Relaxed point defects in Sc2Mg2Ru (I4/mmm)

Each is one defect in a periodic cell, named by the atoms that it adds and removes. Nearby atoms may have rearranged, and its site needn't be the most stable one. Unless it was free, the lattice is the bulk crystal's, which may come from another functional.

One Sc vacancy (Mg20Ru10Sc19), relaxed in r2SCAN:
49
Lattice="-3.2454 -9.7361 0 -9.7361 3.2454 0 8.1134 4.8681 -9.7903" pbc="T T T"
Ru 1.563 1.559 -9.733
Ru 4.931 1.559 -9.735
Ru 1.561 4.927 -9.734
Ru 4.925 4.929 -9.738
Sc 3.247 3.242 -8.569
Sc -3.261 -3.236 -8.28
Sc -0.003 -3.239 -8.273
Sc 3.251 -3.223 -8.282
Sc -3.243 0.006 -8.294
Sc -0.015 -0.015 -8.273
Sc 3.242 -0.008 -8.27
Sc -3.228 3.23 -8.271
Sc -0.005 3.243 -8.267
Sc 6.493 3.24 -8.274
Mg -1.593 -4.891 -5.963
Mg 1.604 -4.888 -5.967
Mg -4.874 -1.617 -5.95
Mg -4.889 4.875 -5.96
Mg -1.633 -1.628 -5.907
Mg 1.608 -1.623 -5.909
Mg -4.866 1.619 -5.906
Mg -1.621 1.626 -5.899
Mg 1.641 1.639 -5.939
Mg -1.625 4.872 -5.913
Mg -6.483 -3.234 -3.87
Mg -3.252 -3.236 -3.861
Mg -6.493 -0.029 -3.863
Mg -3.238 -6.461 -3.842
Mg 0.033 -6.488 -3.819
Mg -0.001 -3.258 -3.831
Mg -3.274 -0.02 -3.842
Mg -0.021 0 -3.836
Mg -6.489 3.226 -3.84
Mg -3.252 3.255 -3.824
Sc -11.363 -4.869 -1.518
Sc -8.107 -4.902 -1.509
Sc -1.591 -4.861 -1.507
Sc -4.863 -4.721 -1.489
Sc -7.962 -1.63 -1.484
Sc -1.766 -1.619 -1.489
Sc -4.879 1.476 -1.491
Sc -8.149 1.616 -1.514
Sc -1.63 1.654 -1.515
Ru -9.742 -6.498 -0.021
Ru -6.494 -6.49 -0.019
Ru -3.242 -6.483 -0.02
Ru -9.727 -3.249 -0.02
Ru -9.735 -0.002 -0.013
Ru -0.01 0.005 -0.014

One Mg vacancy (Mg19Ru10Sc20), relaxed in r2SCAN:
49
Lattice="-3.2454 -9.7361 0 -9.7361 3.2454 0 8.1134 4.8681 -9.7903" pbc="T T T"
Ru 1.622 1.621 -9.778
Ru 4.874 1.625 -9.776
Ru 1.617 4.873 -9.777
Ru 4.872 4.869 -9.778
Sc 3.259 -3.251 -8.28
Sc -3.259 -3.233 -8.28
Sc 0 -3.24 -8.277
Sc -3.255 -0.011 -8.28
Sc -0.003 -0.006 -8.279
Sc 3.25 -0.008 -8.277
Sc -3.241 3.242 -8.275
Sc -0.007 3.247 -8.276
Sc 3.248 3.248 -8.261
Sc 6.507 3.258 -8.279
Mg -1.646 -4.855 -5.93
Mg 1.563 -4.868 -5.935
Mg -1.558 -1.618 -5.926
Mg 1.642 -1.631 -5.921
Mg -1.632 1.598 -5.92
Mg 1.618 1.617 -5.933
Mg -4.866 1.685 -5.929
Mg -1.622 4.805 -5.93
Mg -4.853 4.888 -5.927
Mg -3.247 -6.495 -3.864
Mg -0.009 -6.488 -3.869
Mg -6.444 -3.196 -3.933
Mg -3.293 -3.198 -3.932
Mg -0.003 -3.25 -3.858
Mg -6.446 -0.046 -3.927
Mg -3.297 -0.049 -3.93
Mg -3.245 3.246 -3.855
Mg -6.485 3.253 -3.863
Mg 0.008 -0.004 -3.839
Sc -11.354 -4.863 -1.521
Sc -8.106 -4.867 -1.524
Sc -1.625 -4.863 -1.523
Sc -4.867 -4.849 -1.531
Sc -8.097 -1.627 -1.529
Sc -4.872 -1.624 -1.501
Sc -1.648 -1.628 -1.532
Sc -8.107 1.61 -1.526
Sc -4.87 1.603 -1.531
Sc -1.635 1.627 -1.527
Ru -9.74 -6.492 -0.007
Ru -6.487 -6.495 -0.009
Ru -3.246 -6.494 -0.005
Ru -9.738 -3.249 -0.005
Ru -9.737 0.004 -0.008
Ru -0.002 -0.001 -0.02

One Ru vacancy (Mg20Ru9Sc20), relaxed in r2SCAN:
49
Lattice="-3.2454 -9.7361 0 -9.7361 3.2454 0 8.1134 4.8681 -9.7903" pbc="T T T"
Ru -1.61 -1.632 -9.787
Ru 1.654 -1.632 -9.788
Ru -1.632 1.592 -9.787
Sc 3.26 -3.252 -8.302
Sc -3.261 -3.239 -8.303
Sc 0.001 -3.249 -8.275
Sc -3.254 -0.013 -8.308
Sc 0.009 -0.007 -8.271
Sc 3.26 0.007 -8.275
Sc -3.243 3.247 -8.271
Sc -0.005 3.245 -8.276
Sc 3.242 3.254 -8.273
Sc 6.495 3.259 -8.299
Mg -1.636 -1.625 -5.95
Mg -1.636 -4.855 -5.936
Mg 1.628 -4.865 -5.934
Mg -4.869 -1.616 -5.924
Mg 1.636 -1.636 -5.946
Mg -4.861 1.612 -5.937
Mg -1.635 1.61 -5.947
Mg 1.624 1.621 -5.938
Mg -4.853 4.876 -5.93
Mg -1.62 4.88 -5.935
Mg -3.248 -6.503 -3.855
Mg -0.015 -6.498 -3.86
Mg -6.492 -3.244 -3.852
Mg -0.007 -3.234 -3.853
Mg 0.001 -0.006 -3.866
Mg -6.496 3.242 -3.856
Mg -3.232 3.232 -3.855
Mg -3.234 -3.232 -3.843
Mg -6.504 0.013 -3.844
Mg -3.232 0.002 -3.84
Sc -11.363 -4.882 -1.491
Sc -8.11 -4.876 -1.517
Sc -4.863 -4.867 -1.514
Sc -1.625 -4.87 -1.519
Sc -8.128 -1.63 -1.516
Sc -4.877 -1.616 -1.519
Sc -1.614 -1.609 -1.483
Sc -8.128 1.629 -1.488
Sc -4.869 1.626 -1.515
Sc -1.607 1.616 -1.488
Ru -3.236 -6.48 0
Ru -6.491 -3.245 0
Ru -3.236 -3.215 -0.003
Ru -9.746 -0.011 0
Ru -6.523 0.01 -0.003
Ru -3.258 0.009 -0.003
